Relaxed surfaces of InClF2 (C2221)

Miller indices refer to the conventional cell with roughly a = 10.3 Å, b = 5.2 Å, c = 5.0 Å. A slab's termination, or an adsorbate's site, needn't be the most stable one. Unless it was free, the lattice is the bulk crystal's, which may come from another functional.

A (100) slab (6 Cl, 12 F and 6 In atoms), relaxed in r2SCAN+rVV10:
24
Lattice="5.034 0 0 0 5.1776 0 0 0 29.8664" pbc="T T F"
Cl 2.44 5.159 6.638
In 2.418 5.168 8.921
F 3.716 1.639 9.185
F 1.106 3.528 9.179
F 1.172 0.951 10.26
F 3.654 4.206 10.273
In 4.934 2.581 10.571
Cl 3.66 1.34 12.337
Cl 1.159 3.83 12.339
In 2.416 2.589 14.11
F 1.093 0.997 14.354
F 3.737 4.179 14.355
F 3.61 1.592 15.513
F 1.22 3.588 15.511
In 4.933 0 15.756
Cl 1.143 1.249 17.529
Cl 3.676 3.937 17.528
In 2.417 0.008 19.295
F 3.689 1.637 19.606
F 1.137 3.56 19.593
F 1.199 0.95 20.682
F 3.623 4.238 20.687
In 4.935 2.599 20.946
Cl 4.957 2.607 23.229

A (100) slab (8 Cl, 16 F and 8 In atoms), relaxed in r2SCAN+rVV10 with the first 14 atoms held:
32
Lattice="5.034 0 0 0 5.1776 0 0 0 35.0419" pbc="T T F"
In 2.517 2.589 14.11
F 1.202 0.992 14.354
F 3.832 4.186 14.354
F 3.719 1.597 15.512
F 1.315 3.581 15.512
In 0 0 15.756
Cl 1.259 1.248 17.521
Cl 3.776 3.93 17.521
In 2.517 0 19.285
F 3.832 1.597 19.53
F 1.202 3.581 19.53
F 1.315 0.992 20.687
F 3.719 4.186 20.687
In 0 2.589 20.932
Cl 2.509 0.014 6.636
In 2.514 0.003 8.92
F 3.819 1.648 9.185
F 1.215 3.531 9.178
F 1.271 0.962 10.266
F 3.761 4.221 10.262
In 0 2.593 10.57
Cl 3.769 1.347 12.338
Cl 1.266 3.835 12.336
Cl 3.783 1.343 22.706
Cl 1.252 3.831 22.703
In 2.517 2.585 24.472
F 1.244 0.957 24.78
F 3.788 4.216 24.776
F 3.732 1.646 25.864
F 1.302 3.53 25.857
In 5.031 5.175 26.122
Cl 5.026 5.164 28.405
